Relaxed structures: amorphous Ge35As25S40

A learned potential made each cell by melting and quenching, and set its density. DFT then relaxed only the atoms.

A cell of the glass (20 As, 28 Ge and 32 S atoms), relaxed in r2SCAN-D3:
80
Lattice="12.6738 0 0 0 12.6738 0 0 0 12.6738" pbc="T T T"
S 4.467 3.009 0.072
Ge 2.671 7.331 0.434
Ge 9.541 9.746 0.52
As 11.042 6.941 0.582
Ge 5.848 10.686 0.702
Ge 11.253 1.672 1.03
Ge 9.078 0.435 1.339
S 1.996 10.257 1.383
S 11.278 10.765 1.432
S 7.381 1.878 1.514
S 4.608 6.546 1.452
S 10.778 3.748 1.769
S 8.233 8.58 1.95
S 1.063 6.419 1.963
S 1.967 3.051 2.291
Ge 0.575 1.339 2.548
Ge 0.173 9.221 2.626
Ge 2.025 11.973 2.766
Ge 9.564 11.811 3.392
Ge 1.319 4.857 3.506
S 4.082 12.081 3.658
S 10.388 6.471 3.827
As 5.523 4.401 3.921
Ge 8.691 9.511 3.929
S 0.787 10.91 4.42
S 12.45 1.552 4.651
Ge 11.574 12.185 4.737
As 5.535 2.108 4.823
S 6.675 9.979 4.847
S 8.437 0.583 4.916
Ge 3.378 5.117 4.989
Ge 11.924 5.32 5.004
S 3.364 1.895 5.539
As 9.494 7.745 5.497
Ge 11.825 8.747 5.631
As 7.223 5.042 5.681
Ge 3.39 12.066 5.883
S 3.891 7.065 6.01
Ge 7.464 11.654 6.042
S 10.658 3.894 6.187
S 0.378 6.823 6.263
As 6.548 2.96 6.927
As 2.769 3.619 6.882
Ge 5.513 6.017 7.127
Ge 11.047 11.646 7.085
S 5.602 12.374 7.146
S 8.943 10.873 7.517
S 12.08 9.801 7.766
S 11.799 0.782 8.204
As 4.741 3.982 8.34
Ge 10.75 4.586 8.341
As 1.14 12.382 8.535
S 10.462 6.769 8.609
As 3.243 9.404 8.565
Ge 8.374 1.801 8.677
Ge 0.096 6.952 8.924
S 6.401 7.225 8.888
Ge 5.272 10.843 8.894
As 0.325 4.346 9.214
S 8.921 3.891 9.371
Ge 7.309 9.469 9.672
As 2.471 1.324 9.933
Ge 4.453 7.806 9.985
S 6.907 1.351 10.445
As 0.331 11.225 10.562
Ge 3.923 12.065 10.554
As 3.26 5.896 10.8
As 2.478 10.09 10.846
As 11.795 1.832 11.34
As 9.896 8.117 11.403
S 5.889 8.887 11.539
As 0.124 4.078 11.634
S 12.151 8.023 11.599
As 1.147 0.537 11.869
S 7.109 4.877 11.958
Ge 6.614 2.692 12.198
As 10.507 4.679 12.379
Ge 4.935 5.188 12.406
S 8.341 11.555 12.466
S 4.721 12.486 12.598

A cell of the glass (20 As, 28 Ge and 32 S atoms), relaxed in r2SCAN-D3:
80
Lattice="12.6738 0 0 0 12.6738 0 0 0 12.6738" pbc="T T T"
Ge 10.081 0.024 0.116
S 8.692 3.053 0.114
S 5.368 8.445 0.541
As 0.623 0.641 0.587
Ge 7.434 11.166 0.637
As 7.606 8.741 0.678
S 4.708 4.745 0.889
Ge 8.048 5.124 0.976
S 10.122 6.156 0.98
S 5.735 1.494 1.261
Ge 5.252 11.957 1.33
S 2.049 7.143 1.465
S 12.518 9.782 2.312
As 9.198 11.808 2.264
Ge 3.99 6.288 2.579
Ge 8.901 7.166 2.708
Ge 10.325 9.48 2.851
S 2.301 12.238 3.163
Ge 0.794 1.993 3.423
S 11.86 3.901 3.47
S 11.536 0.599 3.847
Ge 5.742 11.565 3.773
As 8.17 2.632 3.861
Ge 1.186 10.433 3.947
S 2.922 8.943 3.977
Ge 7.78 0.243 4.051
S 2.583 4.623 4.056
S 6.699 9.532 4.235
Ge 0.486 5.805 4.387
S 9.334 5.579 4.474
Ge 10.56 2.446 4.608
Ge 3.713 12.396 4.922
S 4.543 1.804 5.059
S 10.407 9.584 5.1
As 7.311 5.479 5.486
S 1.133 1.844 5.807
Ge 2.885 3.179 5.819
Ge 8.314 10.009 5.783
S 8.313 12.224 6.148
As 7.442 3.07 6.171
As 3.234 8.822 6.188
As 0.535 11.012 6.259
S 0.294 5.091 6.63
As 0.74 8.536 6.621
Ge 9.828 3.055 6.949
As 2.901 11.204 6.923
As 10.217 5.453 7.487
As 3.897 4.523 7.678
As 7.773 6.027 7.821
Ge 8.371 8.437 7.795
Ge 1.728 5.737 8.217
S 10.555 8.651 8.36
S 9.843 1.561 8.701
As 4.977 0.996 8.811
As 1.733 8.185 8.829
S 0.746 2.564 9.028
S 0.106 11.971 9.507
S 7.248 9.231 9.588
As 3.941 3.034 9.742
Ge 11.789 1.304 9.796
As 6.424 2.754 9.772
Ge 0.281 4.583 9.85
As 10.508 4.95 9.871
Ge 10.666 7.372 10.225
S 4.909 12.004 10.381
S 3.607 6.67 10.72
As 0.243 8.24 10.848
Ge 8.331 8.002 11.111
S 7.195 5.95 11.288
S 8.11 12.55 11.541
Ge 0.287 11.477 11.682
S 0.944 4.489 11.998
Ge 6.941 1.902 12.077
Ge 1.722 6.561 12.051
S 2.159 10.299 12.084
As 11.507 1.95 12.198
Ge 5.185 6.409 12.237
S 10.881 10.673 12.155
Ge 3.559 12.048 12.174
S 2.526 1.353 12.286

A cell of the glass (20 As, 28 Ge and 32 S atoms), relaxed in r2SCAN-D3:
80
Lattice="12.6738 0 0 0 12.6738 0 0 0 12.6738" pbc="T T T"
S 7.827 11.733 0.019
Ge 8.305 5.956 0.171
Ge 12.429 7.901 0.248
S 0.582 9.988 0.596
Ge 9.044 8.292 0.666
S 1.184 6.299 0.866
As 4.251 9.677 0.962
S 1.73 2.989 1.174
S 10.911 3.733 1.233
As 4.12 7.242 1.365
S 5.48 1.116 1.609
S 10.893 7.639 1.823
Ge 8.782 10.613 1.81
Ge 10.377 1.674 2.009
As 7.077 4.946 2.104
As 2.108 9.534 2.171
Ge 3.91 3.304 2.473
As 6.293 7.26 2.484
S 12.234 0.733 2.886
Ge 2.274 11.864 3.084
Ge 4.896 12.088 3.067
Ge 0.761 2.621 3.189
S 6.755 10.514 3.168
As 8.711 5.706 3.819
S 2.717 2.099 4.199
As 12.264 4.527 4.315
S 3.422 5.22 4.289
Ge 5.064 6.755 4.546
As 9.911 3.711 4.708
S 0.732 7.82 4.654
S 5.555 0.204 5.124
S 4.272 8.877 5.23
Ge 7.261 11.455 5.212
S 9.268 12.334 5.338
S 1.985 11.425 5.386
Ge 6.998 5.58 5.607
Ge 11.155 10.831 5.558
Ge 2.023 9.263 5.728
S 6.086 3.596 6.015
Ge 3.897 4.18 6.373
As 0.544 3.847 6.501
S 10.365 8.738 6.489
As 12.049 1.622 6.648
Ge 12.231 7.606 6.591
S 7.319 9.953 6.832
Ge 9.78 4.75 7.033
S 8.203 6.328 7.322
S 3.343 6.095 7.357
Ge 5.367 8.924 7.378
S 1.249 8.627 7.814
As 11.975 5.488 7.871
As 11.668 11.31 8.146
S 4.025 10.481 8.311
As 0.677 0.471 8.44
S 4.248 0.725 8.537
S 8.928 3.314 8.506
Ge 10.513 1.757 8.561
Ge 3.945 2.913 8.612
Ge 5.159 6.567 8.719
As 9.646 12.191 9.195
S 5.73 3.748 9.675
Ge 0.344 9.875 9.839
As 5.865 0.33 10.097
S 2.442 3.568 10.16
As 5.333 10.562 10.165
As 12.238 1.774 10.293
S 3.635 7.367 10.406
As 11.487 7.84 10.642
S 6.843 6.636 11.248
As 11.076 12.48 11.218
S 9.775 9.141 11.329
Ge 4.318 3.682 11.489
As 3.244 10.322 11.474
Ge 9.765 4.128 11.757
Ge 4.771 6.242 11.931
Ge 4.543 1.073 12.142
S 8.056 2.567 12.075
S 2.696 12.457 12.154
Ge 0.358 4.438 12.46
Ge 9.237 0.767 12.57

A cell of the glass (20 As, 28 Ge and 32 S atoms), relaxed in r2SCAN-D3:
80
Lattice="12.6738 0 0 0 12.6738 0 0 0 12.6738" pbc="T T T"
As 12.307 4.728 0.183
Ge 10.483 6.398 0.293
S 9.251 1.364 0.409
Ge 8.374 5.103 0.464
S 3.261 4.838 0.748
As 10.608 10.347 0.698
Ge 0.164 1.458 1.362
S 11.612 3.362 1.79
Ge 11.089 8.075 1.983
As 6.22 11.795 1.999
Ge 3.811 11.459 2.073
Ge 6.492 1.58 2.153
Ge 11.253 12.216 2.319
As 0.53 7.061 2.521
Ge 8.908 2.287 2.648
S 8.388 4.592 2.613
Ge 4.649 5.297 2.63
As 2.646 9.19 2.61
S 4.666 8.004 2.731
S 1.431 2.089 3.129
Ge 3.24 0.813 3.303
S 4.802 2.454 3.338
S 0.313 11.149 3.408
S 8.028 8.599 3.74
S 9.366 11.772 3.75
As 9.947 7.47 4.116
S 3.076 5.41 4.419
Ge 3.983 7.402 4.841
Ge 0.452 7.804 4.825
As 2.44 9.26 5.104
As 11.29 1.277 5.173
Ge 0.453 12.367 5.298
S 12.531 4.077 5.417
S 11.24 8.876 5.391
As 7.324 2.885 5.516
As 2.715 0.438 5.705
S 6.179 10.864 5.651
Ge 7.078 8.848 5.753
As 9.769 12.117 5.889
S 5.689 7.133 6.231
S 8.644 4.512 6.334
Ge 0.361 5.987 6.51
As 5.142 2.962 6.947
As 12.113 2.624 7.085
As 8.197 1.287 7.183
S 0.317 11.288 7.3
Ge 2.411 2.406 7.376
S 8.597 8.704 7.365
Ge 2.508 11.659 7.71
Ge 9.702 3.149 7.788
S 2.208 5.699 7.798
S 11.191 6.086 7.799
Ge 5.66 11.358 7.878
S 3.802 9.966 8.173
As 6.174 1.588 8.686
S 0.856 8.625 8.672
As 6.18 4.215 8.777
Ge 7.575 10.028 8.893
S 2.849 0.803 9.018
Ge 11.382 9.256 9.397
As 1.705 6.834 9.69
S 9.014 11.652 9.709
Ge 12.143 5.796 9.796
As 9.311 4.116 10.025
S 4.289 4.249 10.06
As 11.649 3.581 10.71
S 12.321 0.071 10.842
S 10.782 7.289 10.84
S 7.676 8.819 10.796
S 4.764 11.096 11.317
Ge 12.264 10.588 11.415
Ge 1.457 1.182 11.717
Ge 8.432 10.717 11.731
Ge 8.279 2.957 11.958
Ge 5.02 4.532 12.165
S 1.572 9.933 12.22
As 6.47 12.186 12.239
S 6.015 2.477 12.451
S 6.503 6.169 12.461
Ge 2.845 11.798 12.473

A cell of the glass (20 As, 28 Ge and 32 S atoms), relaxed in r2SCAN-D3:
80
Lattice="12.6738 0 0 0 12.6738 0 0 0 12.6738" pbc="T T T"
Ge 5.473 5.206 0.832
S 7.891 5.341 0.853
As 11.311 1.54 1.388
S 4.361 1.694 1.465
Ge 1.059 0.782 1.614
Ge 1.271 8.996 1.567
Ge 5.879 9.638 1.634
S 6.554 11.997 1.553
Ge 8.98 3.443 1.726
S 8.16 8.895 1.685
S 11.99 10.15 1.746
Ge 11.123 7.733 1.935
As 2.478 2.773 2.016
S 0.732 6.969 2.151
S 2.915 10.022 2.589
S 5.457 6.718 2.726
S 10.554 4.792 2.906
Ge 7.866 6.801 2.851
As 11.944 3.125 3.343
Ge 1.755 11.794 3.4
S 10.205 0.205 3.558
Ge 5.316 4.484 3.752
Ge 8.178 11.635 4.03
Ge 8.009 2.886 4.203
S 3.431 0.278 4.318
As 10.313 1.956 4.947
S 6.978 0.888 5.001
S 3.476 5.062 4.993
S 0.431 10.845 4.964
S 5.474 10.321 5.222
S 11.173 7.716 5.276
S 7.112 4.502 5.419
As 12.314 5.812 5.918
Ge 3.64 2.992 6.023
Ge 3.876 11.689 6.07
S 1.262 2.844 6.153
As 3.004 8.019 6.268
As 9.532 11.226 6.282
S 7.842 7.999 6.389
Ge 1.923 10.233 6.536
Ge 9.905 8.8 6.777
Ge 11.112 0.471 6.945
As 0.939 0.869 7.125
Ge 6.411 9.593 7.137
Ge 6.78 0.745 7.347
S 11.052 4.74 7.452
As 1.223 6.89 7.554
S 4.591 0.257 7.771
As 5.521 6.271 7.813
As 7.929 11.375 8.135
Ge 4.016 4.308 8.194
As 7.604 2.965 8.284
As 4.453 8.405 8.312
S 0.821 10.502 8.48
S 10.429 8.343 8.869
Ge 12.471 3.927 9.076
Ge 0.018 8.447 9.117
As 1.93 5.34 9.309
As 10.814 0.455 9.383
As 0.353 1.534 9.429
As 5.774 3.567 9.933
As 6.625 5.938 10.021
Ge 9.247 2.242 10.086
S 3.053 2.728 11.038
As 10.789 4.136 11.002
S 5.219 12.414 10.968
Ge 0.413 7.084 11.397
S 8.59 10.844 11.43
As 4.855 6.771 11.57
Ge 7.938 8.617 11.915
S 5.51 8.98 11.858
S 1.593 9.081 12.018
Ge 11.861 10.044 11.956
S 8.209 1.685 12.055
S 10.923 7.86 12.145
Ge 3.721 0.918 12.175
Ge 7.16 12.356 12.157
S 12.231 2.868 12.276
Ge 1.871 4.024 12.517
S 1.808 12.398 12.455

A cell of the glass (20 As, 28 Ge and 32 S atoms), relaxed in r2SCAN-D3:
80
Lattice="12.6738 0 0 0 12.6738 0 0 0 12.6738" pbc="T T T"
S 6.256 5.944 0.034
Ge 6.019 3.531 0.262
As 11.83 0.708 0.487
Ge 9.349 10.878 0.669
S 9.991 5.088 0.977
S 2.219 9.168 1.057
S 2.205 0.206 1.691
Ge 9.439 3.011 1.68
As 9.339 8.563 1.72
S 7.037 8.839 1.736
Ge 3.195 7.24 1.854
S 4.978 11.101 1.942
Ge 4.59 0.841 1.986
S 8.613 12.448 2.043
Ge 5.76 6.887 2.085
Ge 2.782 10.813 2.401
As 7.062 2.989 2.503
S 4.035 3.926 2.556
As 1.765 4.011 2.882
S 10.72 2.441 3.364
As 1.456 6.432 3.423
Ge 7.033 5.252 3.53
Ge 6.468 10.414 3.691
S 9.797 9.354 3.775
S 9.177 5.828 3.929
Ge 10.069 0.204 4.001
Ge 1.979 0.521 4.277
S 4.37 0.727 4.344
S 2.016 10.818 4.434
S 4.961 8.758 4.524
Ge 4.628 3.083 4.773
Ge 8.786 7.74 4.99
S 8.19 1.046 5.209
As 2.186 3.668 5.304
S 6.015 5.464 5.503
As 2.799 6.066 5.469
Ge 6.422 7.691 5.814
As 12.28 4.555 6.553
S 10.127 7.727 6.839
S 9.783 11.052 6.913
As 0.479 8.678 7.046
Ge 8.118 12.534 7.065
S 6.109 11.521 7.301
As 1.254 6.365 7.363
S 2.386 0.766 7.46
Ge 0.041 0.107 7.72
S 8.412 4.62 7.798
Ge 10.395 5.626 7.781
S 4.495 3.516 8.146
As 6.449 8.307 8.239
As 2.227 10.065 8.184
As 4.123 7.405 8.31
Ge 9.323 9.476 8.55
Ge 2.507 2.616 8.697
As 0.418 3.988 8.813
S 8.6 1.099 8.864
Ge 4.778 12.406 8.921
Ge 7.308 6.101 9.067
Ge 11.818 9.205 9.112
S 12.057 1.907 9.301
Ge 4.934 5.342 9.456
As 0.584 11.169 9.654
Ge 6.663 1.22 9.997
As 2.978 8.681 10.066
Ge 10.667 6.025 10.194
S 8.648 6.877 10.699
S 2.702 1.768 10.825
S 12.14 7.619 10.766
S 7.139 3.265 10.934
As 4.372 10.524 10.937
As 6.249 9.176 11.02
As 7.97 10.926 11.209
Ge 0.494 1.768 11.342
Ge 10.84 4.103 11.835
Ge 4.272 4.92 11.871
S 6.754 12.651 11.928
As 9.805 1.832 12.196
S 0.376 3.839 12.172
S 11.444 11.241 12.526
S 2.627 6.203 12.597
